Relaxed structures: Pm-3m TmIn3(100) on P4/mmm TiAl(110)

4 cells of TmIn3(100) on 5 of TiAl(110), with [001] along [2-21]; the film is strained by −0.3% and −2.6% in the plane and +1.5% along its normal. The learned potential PET-MAD placed the film on the substrate, for up to three pairs of terminations. DFT then relaxed up to 6 Å on each side of the interface, with the rest of the substrate held and the rest of the film rigid, and the same atoms of each slab alone.

The interface (30 Al, 36 In, 30 Ti and 12 Tm atoms), relaxed in r2SCAN+rVV10:
108
Lattice="-7.9371 4.0613 0 -3.9686 -8.1226 0 0 0 38.4" pbc="T T F"
Al -3.971 -6.095 7.198
Ti -9.925 -4.062 7.196
Ti -5.957 -4.062 7.196
Ti -1.988 -4.062 7.196
Al -7.94 -2.033 7.198
Al -3.971 -2.033 7.198
Ti -5.957 -0.001 7.196
Ti -1.988 0 7.196
Al -7.94 2.028 7.198
Al -3.971 2.028 7.198
Al -5.953 -6.093 9.13
Al -9.922 -2.032 9.13
Al -5.953 -2.032 9.13
Al -1.984 -2.032 9.13
Al -5.953 2.029 9.13
Ti -7.936 -4.063 9.166
Ti -3.968 -4.063 9.166
Ti -7.936 -0.002 9.166
Ti -3.968 -0.002 9.166
Ti -7.936 4.059 9.166
Al -3.97 -6.093 11.13
Ti -9.922 -4.062 11.134
Ti -5.953 -4.062 11.134
Ti -1.985 -4.062 11.134
Al -7.938 -2.032 11.13
Al -3.97 -2.032 11.13
Ti -5.953 0 11.134
Ti -1.985 0 11.134
Al -7.938 2.029 11.13
Al -3.97 2.03 11.13
Al -5.953 -6.095 13.118
Ti -7.944 -4.066 13.081
Ti -3.971 -4.066 13.071
Al -9.923 -2.03 13.109
Al -5.954 -2.031 13.1
Al -1.985 -2.033 13.109
Ti -7.938 0.004 13.071
Ti -3.965 0.003 13.081
Ti -0.001 -0.001 13.072
Al -5.956 2.033 13.118
Ti -1.986 -4.063 15.05
Ti -5.967 -4.045 15.037
Ti -5.942 -0.019 15.036
Al -3.987 -6.11 15.109
Ti -9.934 -4.032 15.064
Al -7.937 -2.017 15.08
Al -3.973 -2.046 15.08
Ti -1.975 -0.029 15.064
Al -7.923 2.047 15.109
Al -3.971 2.03 15.103
Al -5.986 -6.076 16.974
Al -2.004 -2.074 16.971
Al -9.907 -1.989 16.972
Al -5.955 -2.032 17.015
Al -5.925 2.013 16.973
Ti -4.02 -4.107 17.067
Ti -7.988 -4.03 17.064
Ti -7.89 0.044 17.067
Ti -3.924 -0.033 17.064
Ti -0.003 -0.001 17.29
In -3.426 -5.888 19.39
In -9.715 -4.629 19.403
In -6.412 -4.196 19.411
In -3.878 -2.474 19.389
In -8.037 -1.588 19.389
In -5.504 0.135 19.41
In -2.201 0.565 19.403
In -8.492 1.823 19.39
Tm -0.007 -0.001 21.739
Tm -1.992 -4.062 21.769
Tm -3.976 2.03 21.816
In -4.983 -5.07 21.892
In -8.929 -3.03 21.889
Tm -5.96 -2.031 21.945
In -2.992 -1.031 21.89
In -6.938 1.007 21.892
In -5.937 -7.07 24.128
In -10.885 -2.056 24.119
In -1.037 -2.007 24.119
In -5.985 3.008 24.128
In -6.992 -4.06 24.162
In -3.978 -3.086 24.152
In -7.944 -0.976 24.152
In -4.93 -0.002 24.162
In -4.969 -5.077 26.423
Tm -1.992 -4.062 26.423
In -8.937 -3.047 26.423
Tm -5.961 -2.031 26.423
In -2.985 -1.016 26.423
Tm -0.008 -0.001 26.423
In -6.953 1.015 26.423
Tm -3.977 2.03 26.423
In -2.989 -6.09 28.788
In -6.957 -4.06 28.788
In -3.979 -3.046 28.787
In -1.004 -2.029 28.788
In -7.947 -1.016 28.787
In -4.973 0.001 28.788
In -1.995 1.015 28.787
In -5.963 3.045 28.787
Tm -1.998 -4.061 31.063
Tm -5.967 -2.03 31.063
Tm -0.014 0 31.063
Tm -3.982 2.031 31.063
In -4.974 -5.076 31.194
In -8.943 -3.045 31.194
In -2.99 -1.015 31.194
In -6.959 1.016 31.194

The strained slab of Pm-3m TmIn3(100) alone (36 In and 12 Tm atoms), relaxed in r2SCAN+rVV10:
48
Lattice="-7.9371 4.0613 0 -3.9686 -8.1226 0 0 0 25.6" pbc="T T F"
In -2.988 -6.094 6.915
In -6.956 -4.064 6.915
In -3.98 -3.05 6.899
In -1.003 -2.034 6.915
In -7.948 -1.017 6.899
In -4.972 -0.004 6.916
In -1.996 1.013 6.9
In -5.964 3.042 6.9
In -4.972 -5.079 9.247
In -8.941 -3.048 9.245
In -2.988 -1.018 9.246
In -6.956 1.013 9.247
Tm -1.995 -4.063 9.402
Tm -5.965 -2.033 9.401
Tm -0.011 -0.003 9.401
Tm -3.98 2.029 9.402
In -2.988 -6.093 11.68
In -6.955 -4.064 11.68
In -3.979 -3.047 11.682
In -1.002 -2.033 11.68
In -7.949 -1.018 11.683
In -4.972 -0.002 11.68
In -1.996 1.012 11.682
In -5.964 3.045 11.682
In -4.971 -5.079 13.997
Tm -1.994 -4.064 13.997
In -8.939 -3.048 13.997
Tm -5.963 -2.033 13.997
In -2.986 -1.018 13.997
Tm -0.01 -0.002 13.997
In -6.955 1.013 13.997
Tm -3.979 2.028 13.997
In -2.991 -6.092 16.362
In -6.959 -4.061 16.362
In -3.981 -3.048 16.361
In -1.006 -2.031 16.362
In -7.949 -1.017 16.361
In -4.975 0 16.362
In -1.997 1.013 16.361
In -5.965 3.044 16.361
Tm -2 -4.062 18.637
Tm -5.969 -2.032 18.637
Tm -0.016 -0.001 18.637
Tm -3.984 2.029 18.637
In -4.976 -5.078 18.768
In -8.945 -3.047 18.768
In -2.992 -1.016 18.768
In -6.961 1.014 18.768

The interface (30 Al, 36 In, 30 Ti and 12 Tm atoms), relaxed in r2SCAN+rVV10:
108
Lattice="-7.9371 4.0613 0 -3.9686 -8.1226 0 0 0 38.4" pbc="T T F"
Al -3.971 -6.095 7.062
Ti -9.925 -4.062 7.06
Ti -5.957 -4.062 7.06
Ti -1.988 -4.062 7.06
Al -7.94 -2.033 7.062
Al -3.971 -2.033 7.062
Ti -5.957 -0.001 7.06
Ti -1.988 0 7.06
Al -7.94 2.028 7.062
Al -3.971 2.028 7.062
Al -5.953 -6.093 8.993
Ti -7.936 -4.063 9.03
Ti -3.968 -4.063 9.03
Al -9.922 -2.032 8.993
Al -5.953 -2.032 8.993
Al -1.984 -2.032 8.993
Ti -7.936 -0.002 9.03
Ti -3.968 -0.002 9.03
Al -5.953 2.029 8.993
Ti -7.936 4.059 9.03
Al -3.97 -6.093 10.994
Ti -9.922 -4.062 10.998
Ti -5.953 -4.062 10.998
Ti -1.985 -4.062 10.998
Al -7.938 -2.032 10.994
Al -3.97 -2.032 10.994
Ti -5.953 0 10.998
Ti -1.985 0 10.998
Al -7.938 2.029 10.994
Al -3.97 2.03 10.994
Ti -3.985 -8.109 12.939
Ti -7.921 -4.075 12.939
Ti -7.937 -0.001 12.941
Al -5.953 -6.092 12.976
Ti -3.97 -4.065 12.956
Al -9.918 -2.025 12.963
Al -5.948 -2.036 12.985
Al -1.989 -2.026 12.985
Ti -3.967 0.003 12.957
Al -5.957 2.024 12.963
Ti -9.921 -4.061 14.855
Ti -5.946 -4.098 14.95
Ti -9.898 0.007 14.934
Ti -5.975 -0.008 14.934
Ti -1.989 0.036 14.95
Al -7.944 -6.084 14.97
Al -3.96 -6.1 14.971
Al -7.923 -2.036 14.953
Al -3.968 -2.031 14.979
Al -7.949 2.036 14.953
Al -9.867 -2.069 16.816
Al -6.003 2.069 16.815
Ti -11.865 -4.065 16.922
Ti -7.974 -4.058 16.922
Ti -3.837 -4.114 16.924
Al -5.991 -2.11 16.89
Al -1.943 -1.95 16.888
Ti -4.095 0.054 16.924
Al -5.951 -6.091 17.025
Ti -7.934 0.001 17.054
In -2.113 -3.455 19.238
In -5.812 -0.603 19.239
In -3.841 -6.618 19.252
In -8.051 -5.56 19.254
Tm -5.353 -3.825 19.491
Tm -2.57 -0.231 19.491
Tm -8.627 -2.226 19.558
Tm -7.232 2.231 19.558
In -5.943 -6.089 21.71
In -3.958 -2.029 21.738
In -2.972 -5.086 21.76
In -9.911 -4.059 21.804
In -7.928 0.003 21.769
In -4.945 1.029 21.761
In -6.929 -3.044 21.953
In -0.989 -1.008 21.953
In -3.966 -7.114 24.106
In -7.918 -5.062 24.105
Tm -4.919 -4.078 24.125
In -1.977 -3.026 24.108
Tm -8.941 -2.009 24.143
In -5.939 -1.028 24.109
Tm -2.997 0.024 24.125
Tm -6.912 2.017 24.142
In -5.942 -6.088 26.41
In -2.966 -5.073 26.41
In -9.911 -4.057 26.41
In -6.934 -3.042 26.41
In -3.958 -2.027 26.41
In -0.981 -1.011 26.41
In -7.926 0.004 26.41
In -4.95 1.019 26.41
Tm -4.951 -4.06 28.707
Tm -8.92 -2.029 28.707
Tm -2.967 0.002 28.707
Tm -6.935 2.032 28.707
In -3.958 -7.104 28.844
In -7.927 -5.073 28.844
In -1.974 -3.043 28.844
In -5.943 -1.012 28.844
In -5.942 -6.091 31.227
In -2.969 -5.075 31.236
In -9.911 -4.06 31.227
In -6.937 -3.045 31.236
In -3.958 -2.03 31.227
In -0.984 -1.014 31.236
In -7.926 0.001 31.227
In -4.953 1.016 31.236

The strained slab of Pm-3m TmIn3(100) alone (36 In and 12 Tm atoms), relaxed in r2SCAN+rVV10:
48
Lattice="-7.9371 4.0613 0 -3.9686 -8.1226 0 0 0 25.6" pbc="T T F"
In -3.95 -7.099 6.911
In -7.919 -5.069 6.911
In -1.966 -3.038 6.911
In -5.934 -1.007 6.911
Tm -4.942 -4.053 7.115
Tm -8.911 -2.023 7.115
Tm -2.958 0.008 7.115
Tm -6.927 2.039 7.115
In -5.934 -6.084 9.291
In -2.958 -5.069 9.308
In -9.903 -4.053 9.291
In -6.926 -3.038 9.308
In -3.95 -2.023 9.291
In -0.974 -1.007 9.308
In -7.918 0.008 9.291
In -4.942 1.023 9.308
In -3.95 -7.1 11.646
In -7.918 -5.069 11.646
Tm -4.941 -4.054 11.63
In -1.965 -3.038 11.646
Tm -8.91 -2.023 11.63
In -5.934 -1.008 11.646
Tm -2.957 0.008 11.63
Tm -6.926 2.038 11.63
In -5.933 -6.085 13.942
In -2.956 -5.069 13.942
In -9.902 -4.054 13.942
In -6.925 -3.039 13.942
In -3.949 -2.023 13.942
In -0.972 -1.008 13.942
In -7.917 0.007 13.942
In -4.941 1.023 13.942
Tm -4.942 -4.056 16.239
Tm -8.911 -2.025 16.239
Tm -2.958 0.005 16.239
Tm -6.926 2.036 16.239
In -3.949 -7.1 16.376
In -7.918 -5.07 16.376
In -1.965 -3.039 16.376
In -5.934 -1.008 16.376
In -5.933 -6.087 18.759
In -2.959 -5.072 18.768
In -9.902 -4.057 18.759
In -6.928 -3.041 18.768
In -3.949 -2.026 18.759
In -0.975 -1.011 18.768
In -7.917 0.004 18.759
In -4.944 1.02 18.768
